Relaxed structures: amorphous Ge24Se46S30

A learned potential made each cell by melting and quenching, and DFT then relaxed it at 0 K.

A cell of the glass, with its volume free (24 Ge, 30 S and 46 Se atoms), relaxed in r2SCAN+rVV10:
100
Lattice="14.418 0 0 0 14.418 0 0 0 14.418" pbc="T T T"
Se 7.549 11.414 0.138
S 6.783 7.662 0.274
S 7.478 0.665 0.485
Se 3.73 5.213 0.756
Se 0.058 4.723 1.134
Se 10.168 5.838 1.091
Se 13.006 11.804 1.109
Ge 12.354 14.073 1.148
S 3.638 0.667 1.171
S 1.202 8.669 1.192
S 12.92 3.234 1.257
Se 14.043 1.253 1.683
Ge 7.904 13.198 1.666
Ge 8.299 7.102 1.799
Ge 5.742 0.813 1.919
Ge 7.508 3.709 2.085
Se 12.217 8.659 2.174
Se 9.461 2.302 2.255
Se 2.927 11.884 2.412
S 9.851 12.502 2.584
Ge 14.348 7.954 2.89
Se 8.687 9.178 2.855
Ge 2.384 9.598 2.901
S 5.745 2.72 3.046
S 11.106 14.046 3.042
Se 0.974 12.971 3.09
Se 4.388 8.297 3.222
S 6.303 13.476 3.194
Se 0.277 5.623 3.352
Se 7.43 5.645 3.437
Se 10.651 3.411 3.926
Ge 10.702 8.627 3.979
S 0.833 9.274 4.482
Se 0.896 2.066 4.719
Se 3.703 6.871 4.951
Se 3.017 2.964 5.058
Ge 1.611 14.21 5.069
Se 8.944 2.444 5.334
S 11.126 10.257 5.443
Se 10.596 6.786 5.47
Se 3.931 14.357 5.586
Se 4.048 12.032 6.132
Se 14.257 7.032 6.566
Se 10.864 0.18 6.675
S 4.787 7.676 6.701
Se 13.48 4.829 6.762
Ge 11.127 8.587 6.942
Se 0.488 13.224 6.924
Se 6.572 6.424 7.049
Se 9.099 3.432 7.423
Ge 3.114 3.231 7.45
Se 5.421 2.843 7.885
S 13.129 8.326 7.949
Ge 2.451 12.267 7.852
S 11.619 12.975 8.011
S 2.555 5.298 8.077
S 8.203 12.239 8.056
Ge 10.431 1.739 8.436
S 1.389 2.162 8.413
Ge 0.605 4.268 8.483
S 1.718 10.267 8.548
Se 9.548 9.101 8.62
Se 5.957 4.954 8.771
S 10.72 5.737 9.037
S 12.348 2.526 9.31
Se 6.485 12.526 9.384
Ge 9.847 12.994 9.369
Se 3.341 13.599 9.619
S 5.14 9.166 9.666
S 9.394 0.647 10.095
Ge 10.479 7.631 10.225
Se 14.173 12.367 10.215
Ge 12.08 4.511 10.301
Ge 2.984 9.521 10.261
S 1.917 7.535 10.419
S 14.266 5.002 10.451
Se 6.38 10.614 10.746
S 13.117 14.175 10.926
Se 12.65 8.185 11.057
Se 10.209 11.658 11.29
Ge 1.889 12.75 11.286
Se 2.337 3.323 11.899
Se 5.229 5.958 11.925
Se 8.906 7.389 11.965
S 4.257 2.226 12.116
Se 2.599 10.7 12.264
Ge 11.868 13.006 12.355
Se 11.331 4.284 12.534
Se 1.667 7.253 12.59
S 5.248 13.377 12.598
Ge 3.128 5.375 12.871
S 1.628 14.167 12.996
Ge 10.669 6.461 13.285
Se 13.528 11.535 13.255
Ge 3.74 0.428 13.37
Se 12.214 8.254 13.376
S 10.996 0.041 13.83
Ge 5.827 5.694 14.183
Se 5.295 11.804 14.171
S 7.238 3.988 14.292

A cell of the glass, with its volume free (24 Ge, 30 S and 46 Se atoms), relaxed in r2SCAN+rVV10:
100
Lattice="14.493 0 0 0 14.493 0 0 0 14.493" pbc="T T T"
S 3.36 11.741 0.004
Se 10.231 0.723 0.091
Se 2.749 9.574 0.139
S 3.924 4.048 0.326
Se 6.314 14.084 0.258
Se 1.056 6.073 0.464
S 14.153 7.822 0.476
Ge 12.436 0.22 0.85
Se 11.052 5.528 0.828
S 2.187 0.347 0.894
Ge 5.484 5.548 0.944
S 8.198 8.062 1.097
Se 13.531 2.323 1.172
Se 7.508 4.362 1.345
Se 14.36 11.813 1.457
Ge 2.079 12.716 1.574
Ge 8.997 6.127 1.864
Ge 12.554 7.053 1.869
Se 5.828 10.458 1.989
S 2.062 9.471 2.249
Ge 9.933 0.246 2.409
Ge 0.896 1.462 2.351
S 11.53 8.921 2.524
Se 4.457 6.784 2.697
S 11.892 13.778 2.826
Se 5.538 1.564 2.85
Ge 7.205 8.81 2.98
S 8.252 13.396 3.039
S 2.054 3.144 3.289
Ge 3.832 10.443 3.26
Se 13.963 6.114 3.567
S 3.102 12.539 3.567
Se 9.389 2.152 3.711
Ge 7.474 0.776 3.987
S 6.216 7.03 3.97
S 0.392 0.364 4.234
S 5.632 3.336 4.182
Se 9.305 6.125 4.21
Ge 10.362 8.224 4.322
Se 8.682 9.88 4.511
Se 12.511 4.71 4.708
Ge 1.658 1.983 5.163
Se 4.259 9.372 5.293
Se 0.235 9.791 5.449
Se 2.998 5.296 5.609
Ge 5.344 2.178 6.068
Se 13.815 11.829 6.116
S 6.951 0.605 6.152
Se 3.421 0.839 6.221
S 11.539 8.268 6.198
Ge 2.365 10.08 6.494
Ge 12.166 6.126 6.601
S 0.297 2.887 6.697
Se 11.329 13.977 6.763
Ge 1.259 4.832 7.173
S 2.464 12.177 7.256
Ge 4.288 5.162 7.601
Se 14.232 6.551 7.707
S 10.55 1.296 7.764
S 5.816 3.525 7.773
Se 5.857 6.908 7.873
Se 10.674 5.045 8.111
S 2.364 8.558 8.14
Se 9.597 10.982 8.483
Se 13.619 11.593 8.47
S 5.537 10.512 8.625
Ge 11.426 12.474 8.631
Ge 4.482 8.562 8.825
S 2.566 4.908 9.017
Ge 3.78 11.86 9.028
Se 12.235 8.316 9.624
S 2.542 0.306 9.694
Se 13.834 1.975 9.678
Ge 11.576 1.252 9.757
Se 4.574 13.982 9.751
Ge 11.25 6.222 10.131
Ge 10.259 9.521 10.231
Se 8.392 8.078 10.39
Se 11.379 13.588 10.718
Se 2.386 11.038 10.805
Se 10.034 2.686 10.864
Se 4.664 4.22 11.03
S 4.28 8 10.978
Se 12.838 5.114 11.488
S 9.458 6.482 11.471
Se 1.375 14.073 11.504
S 6.528 1.5 11.819
Se 0.165 1.56 11.845
Se 4.177 10.017 11.887
Se 6.745 3.675 12.004
Se 11.159 10.45 12.259
Se 8.296 12.548 12.28
Se 11.347 3.604 12.552
Se 1.569 5.912 12.622
Ge 3.849 5.32 12.971
Se 5.019 0.87 13.3
S 6.484 12.276 13.43
S 9.428 10.961 13.457
S 5.43 6.803 13.591
Se 13.581 13.023 14.108

A cell of the glass, with its volume free (24 Ge, 30 S and 46 Se atoms), relaxed in r2SCAN+rVV10:
100
Lattice="14.4395 0 0 0 14.4395 0 0 0 14.4395" pbc="T T T"
Se 9.44 8.588 0.023
Ge 2.023 9.288 0.171
Ge 9.432 13.418 0.199
S 6.14 7.377 0.276
Se 11.577 1.661 0.651
Ge 3.908 0.39 0.852
S 14.417 8.884 1.033
Se 7.59 12.121 0.957
Ge 1.947 6.101 1.116
S 1.056 4.043 1.183
Se 9.862 0.585 1.877
Se 4.729 2.319 1.945
S 3.968 12.849 1.859
Ge 4.826 7.673 2.093
Se 3.475 9.573 2.051
Se 1.801 12.522 2.135
Se 9.569 8.642 2.338
Se 9.837 4.469 2.377
S 3.747 5.739 2.4
S 0.651 7.488 2.362
Se 7.554 4.99 2.472
Ge 7.957 7.152 3.35
Se 12.557 6.174 3.925
S 6.008 8.044 3.972
Ge 3.874 2.255 4.137
Se 1.524 2.489 4.521
Ge 10.489 5.242 4.542
Se 0.019 10.161 4.483
Ge 1.672 11.841 4.453
Se 8.052 2.132 4.62
S 7.598 12.97 4.723
S 4.367 0.225 4.921
S 11.057 14.347 4.991
S 4.895 3.987 5.142
S 3.68 11.139 5.111
S 8.998 6.729 5.311
Se 1.381 5.74 5.483
Ge 8.895 0.129 5.619
S 0.875 13.448 5.738
S 10.936 3.644 6.063
Ge 13.534 6.162 6.075
Se 8.401 9.831 6.145
Ge 6.549 2.954 6.232
Ge 2.73 0.035 6.449
Se 6.97 11.699 6.409
Se 2.505 7.52 6.529
Ge 0.746 9.099 6.479
Se 1.883 2.23 6.832
S 13.329 8.103 7.179
Ge 11.394 14.053 7.172
Ge 3.372 11.143 7.331
Se 12.143 4.813 7.509
S 12.144 11.983 7.48
Se 7.41 4.613 7.742
S 5.69 1.585 7.782
Se 9.172 0.021 7.95
Se 5.146 9.633 7.884
Se 9.826 9.67 8.022
S 1.339 10.575 8.048
Se 12.81 1.169 8.297
Se 3.758 13.281 8.258
Se 9.736 7.459 8.78
Ge 5.838 3.424 9.061
Se 3.934 4.862 9.08
Se 0.023 14.205 9.247
Ge 12.889 12.454 9.537
S 0.034 5.881 9.806
Se 9.895 3.338 10.044
Se 0.376 3.697 10.109
Se 5.006 9.237 10.208
S 2.969 1.385 10.514
Ge 2.683 3.619 10.631
Se 13.645 10.46 10.603
Se 12.565 6.376 10.779
S 11.252 13.386 10.751
Se 9.033 7.378 11.036
S 6.402 2.708 11.073
S 7.212 6.147 11.099
S 11.599 9.816 11.121
Se 4.812 11.381 11.12
Se 2.451 11.467 11.302
Ge 8.102 4.11 11.452
S 11.413 2.744 11.559
Se 8.388 11.161 11.714
Ge 10.687 11.648 12.02
Ge 3.392 1.622 12.698
S 8.934 0.176 12.797
S 3.329 3.868 12.761
S 12.983 7.072 12.841
Ge 10.132 2.035 13.241
Se 5.351 0.506 13.399
Se 2.452 7.212 13.504
Se 5.73 9.207 13.556
Se 1.964 11.451 13.565
Se 8.627 3.814 13.712
Se 14.169 3.915 13.869
Ge 7.859 10.303 13.87
S 1.967 0.725 14.192
Se 12.404 5.439 14.186
Se 11.333 12.058 14.261

A cell of the glass, with its volume free (24 Ge, 30 S and 46 Se atoms), relaxed in r2SCAN+rVV10:
100
Lattice="14.2682 0 0 0 14.2682 0 0 0 14.2682" pbc="T T T"
Se 5.215 1.592 0.014
Ge 9.371 7.39 0.136
S 9.262 11.704 0.22
S 1.63 4.332 0.468
Se 7.242 8.456 0.503
Ge 10.58 2.518 0.693
Se 8.494 3.667 0.766
Se 5.326 4.825 0.785
Se 1.904 0.458 0.899
Se 12.673 3.483 1.172
Ge 2.474 7.652 1.323
S 0.774 9.128 1.508
Ge 5.97 6.899 1.752
Se 10.571 6.528 1.967
Se 10.427 0.58 2.098
Se 1.416 12.843 2.079
Se 1.806 5.565 2.305
Ge 9.853 11.149 2.34
S 4.323 8.27 2.483
Se 12.209 11.489 2.592
Ge 8.982 4.945 2.673
Se 7.025 1.807 3.338
S 1.101 2.347 3.491
Se 8.397 12.684 3.456
Se 9.245 9.221 3.647
Se 7.114 6.053 3.699
Se 4.197 0.027 3.772
Ge 9.335 1.719 3.865
S 10.258 3.755 4.068
S 2.466 13.047 4.125
Se 4.387 3.937 4.407
Ge 3.049 1.99 4.565
S 12.869 5.704 4.723
Se 2.228 9.802 4.685
Ge 7.939 10.806 4.835
S 5.715 10.434 4.888
Se 12.172 11.343 5.008
S 12.743 7.67 5.063
Ge 6.215 2.747 5.332
Se 1.761 7.567 5.34
Ge 0.408 2.67 5.585
Se 13.841 12.58 5.845
S 12.802 1.53 5.93
Se 9.505 0.684 5.998
Se 0.156 4.966 6.227
S 7.673 4.115 6.294
Se 3.708 6.8 6.369
S 2.186 1.845 6.64
Se 1.544 10.738 6.734
S 5.49 1.188 6.791
Se 11.38 8.035 6.836
S 8.627 10.897 6.969
Ge 5.374 10.903 7.056
Ge 9.04 2.64 7.279
Se 3.325 12.159 7.422
Se 7.143 12.394 7.664
Ge 12.433 2.331 8.024
Se 10.818 4.032 7.982
Se 3.527 8.052 8.379
S 12.855 8.314 8.481
Se 5.618 9.028 8.523
Ge 5.98 2.192 8.722
Se 5.324 4.463 8.669
S 0.039 3.097 8.975
S 8.143 1.764 9.123
Se 9.196 6.96 9.054
S 13.284 6.49 9.223
S 12.036 0.682 9.501
Se 14.108 12.002 9.602
Se 1.329 13.703 10.121
Se 4.676 1.01 10.324
Ge 14.056 1.286 10.297
Se 11.724 6.148 10.867
Se 4.786 12.038 10.927
Ge 5.537 4.848 10.979
Ge 8.324 7.409 11.082
S 11.168 11.266 11.251
Se 5.914 7.112 11.407
S 3.5 4.201 11.681
S 8.173 9.613 11.741
Ge 13.337 11.093 11.704
S 7.162 3.605 11.881
S 4.243 10.175 11.904
S 0.092 9.109 12.041
Se 7.847 14.2 11.98
Ge 6.15 1.637 12.115
Se 0.253 1.868 12.523
S 13.1 5.613 12.54
Se 10.777 2.238 12.611
S 9.23 6.041 12.652
Se 6.41 12.539 12.689
Ge 9.982 10.273 12.872
Ge 12.805 3.447 13.058
Se 2.986 7.411 13.318
S 13.922 12.029 13.645
Ge 3.43 5.13 13.677
Ge 0.961 10.195 13.794
Se 3.276 10.805 13.828
S 11.119 8.743 13.945
Se 3.871 13.941 13.984

A cell of the glass, with its volume free (24 Ge, 30 S and 46 Se atoms), relaxed in r2SCAN+rVV10:
100
Lattice="14.3655 0 0 0 14.3655 0 0 0 14.3655" pbc="T T T"
Se 2.359 9.745 0.746
Se 9.561 2.464 0.94
S 9.353 6.26 1.007
Ge 2.474 12.094 1.041
S 7.274 11.086 1.177
Ge 5.757 12.699 1.195
S 3.387 4.235 1.447
Se 6.605 0.492 1.693
Se 0.589 13.347 1.699
Ge 13.206 4.521 1.825
Se 11.004 9.57 1.894
S 0.398 6.113 2.012
S 10.112 13.068 2.442
S 0.123 2.798 2.506
S 4.068 12.277 2.593
Se 4.841 3.254 2.783
Ge 1.626 4.43 2.82
Ge 8.506 11.588 2.961
S 11.375 4.512 3.087
Se 12.828 10.512 3.084
Se 5.114 7.075 3.311
Se 9.337 9.422 3.525
Ge 7.083 0.305 3.985
Ge 11.655 12.413 3.957
Ge 0.768 13.378 4.043
S 8.57 1.973 4.297
S 3.741 8.479 4.33
Ge 4.659 4.983 4.404
Se 12.556 7.65 4.533
Se 13.016 14.282 4.549
S 7.344 12.542 4.648
Se 1.22 11.166 4.748
S 2.4 0.296 4.888
Se 2.361 4.807 5.051
Ge 11.84 5.456 5.069
Se 4.899 10.12 5.213
S 5.618 1.035 5.52
Se 9.572 5.423 5.816
Ge 7.158 2.586 5.94
Se 10.54 11.981 6.026
Se 6.063 4.66 6.299
Se 13.917 8.254 6.324
Se 13.268 4.238 6.544
Se 11.797 2.414 6.758
Se 1.599 11.582 7.043
Ge 2.338 13.87 7
Se 12.542 11.559 7.172
Ge 9.982 3.769 7.447
Se 4.892 9.868 7.556
S 12.572 9.403 7.653
S 8.248 2.41 7.893
S 6.948 9.166 8.027
Se 0.914 1.029 8.084
S 8.165 12.712 8.152
Se 4.318 13.567 8.277
Se 4.911 1.453 8.838
S 11.042 6.593 9.008
Ge 7.954 10.76 9.191
Se 2.154 4.158 9.324
S 10.193 4.796 9.441
Se 5.182 6.668 9.417
Se 13.185 6.623 9.615
S 9.841 9.653 9.601
Se 1.812 8.228 9.699
Se 9.292 13.869 9.706
Se 12.696 13.796 9.938
Se 0.685 14.015 9.98
Ge 3 6.209 10.19
Se 6.179 4.706 10.257
S 13.214 3.369 10.395
Se 13.378 10.377 10.687
Se 5.795 1.315 10.995
S 6.95 11.369 11.111
Se 2.876 9.665 11.213
Ge 12.6 1.392 11.261
Se 0.844 3.725 11.261
S 10.404 1.842 11.536
Ge 13.043 8.144 11.461
Ge 8.673 12.679 11.714
Ge 9.645 9.269 11.818
Ge 5.008 4.605 12.343
S 9.244 4.775 12.351
S 3.201 5.928 12.398
Se 7.535 8.36 12.492
Se 4.332 2.299 12.565
S 11.161 7.866 12.633
Se 13.935 11.249 12.803
Se 10.228 11.318 12.85
S 0.234 7.628 12.993
Ge 1.269 9.608 13.011
Se 4.997 12.509 13.317
S 8.092 14.196 13.257
Se 13.578 1.102 13.398
Ge 10.029 0.949 13.549
Ge 8.088 6.296 13.505
S 2.979 13.323 13.614
S 12.489 4.656 14.074
Se 11.924 13.952 14.097
Ge 10.264 4.505 14.312
Se 6.108 5.327 14.32

A cell of the glass, with its volume free (24 Ge, 30 S and 46 Se atoms), relaxed in r2SCAN+rVV10:
100
Lattice="14.443 0 0 0 14.443 0 0 0 14.443" pbc="T T T"
Ge 1.794 1.363 0.078
S 3.625 2.652 0.06
Se 9.717 11.283 0.074
Ge 8.05 7.035 0.524
Se 6.564 8.889 0.737
Se 2.129 13.612 1.034
S 14.359 2.078 1.096
Se 3.639 6.738 1.058
Ge 10.515 9.328 1.144
Ge 7.388 0.301 1.224
S 5.314 13.961 1.556
S 10.664 0.131 1.681
Ge 4.76 1.708 1.724
Se 6.947 2.599 1.685
Se 12.822 9.273 1.692
Se 8.031 5.765 2.536
Se 0.273 5 2.68
Se 8.864 13.681 2.726
S 1.065 13.904 2.929
S 11.615 1.212 3.045
S 9.239 9.328 2.973
Se 10.289 3.063 3.116
Se 11.776 6.602 3.349
S 3.532 2.209 3.506
S 1.704 6.344 3.685
Ge 9.512 7.213 3.691
Ge 13.03 10.222 3.87
S 12.357 12.381 3.851
S 0.804 9.916 4.117
Ge 2.727 0.259 4.229
Se 13.886 3.668 4.447
Ge 11.654 4.508 4.434
Se 4.595 13.252 4.638
Se 0.838 7.864 5.006
Se 4.767 9.372 5.242
Se 4.949 7.042 5.316
Se 13.627 13.044 5.517
Se 8.124 11.187 5.732
Se 7.79 3.886 5.789
S 8.798 7.466 5.773
Se 11.656 9.705 5.768
Se 1.558 1.012 6.132
S 7.387 0.282 6.259
S 10.883 1.338 6.493
S 11.321 4.824 6.653
Ge 8.745 1.959 6.817
Ge 9.218 5.513 6.771
Se 1.994 5.109 6.908
Se 6.293 10.076 6.865
Se 4.198 12.866 6.933
Se 8.496 12.966 7.129
Se 12.51 8.017 7.19
Ge 3.815 6.59 7.39
Ge 3.417 0.552 7.514
S 4.936 2.187 7.513
Se 12.593 12.373 7.591
Se 1.847 9.558 7.724
Ge 11.535 1.353 8.635
S 3.546 8.48 8.606
S 5.226 5.489 8.749
S 8.56 6.278 8.815
S 1.909 4.056 8.857
Se 13.284 14.232 8.85
S 8.613 2.579 8.97
Ge 4.09 3.595 9.033
S 12.647 9.019 9.12
Se 12.671 3.29 9.443
Se 2.489 0.11 9.606
Ge 0.414 9.323 9.63
S 9.64 1.013 9.825
S 7.531 11.04 10.056
S 6.37 14.274 10.148
Se 9.64 10.446 10.156
Se 10.149 6.32 10.294
Ge 4.42 0.714 10.817
Se 0.932 11.305 10.79
Se 0.699 7.343 10.922
Se 10.826 12.347 10.887
S 4.543 2.936 11.112
Ge 11.673 3.456 11.58
Se 9.589 4.543 11.745
S 4.197 8.155 12.062
Se 6.624 11.022 12.055
Ge 6.439 13.405 12.223
Se 1.031 1.434 12.288
Se 12.474 9.273 12.513
S 11.704 1.562 12.799
Ge 2.077 7.894 12.752
Ge 14.418 10.621 12.838
Se 4.198 13.946 12.828
Se 13.281 4.675 12.878
Ge 11.488 11.397 12.974
Se 6.889 5.812 13.3
Se 8.195 0.076 13.418
Ge 13.668 2.42 13.456
Ge 5.226 7.411 13.886
Se 13.409 12.515 13.856
Se 2.014 5.887 14.029
S 1.499 9.606 14.107
S 10.13 7.513 14.311
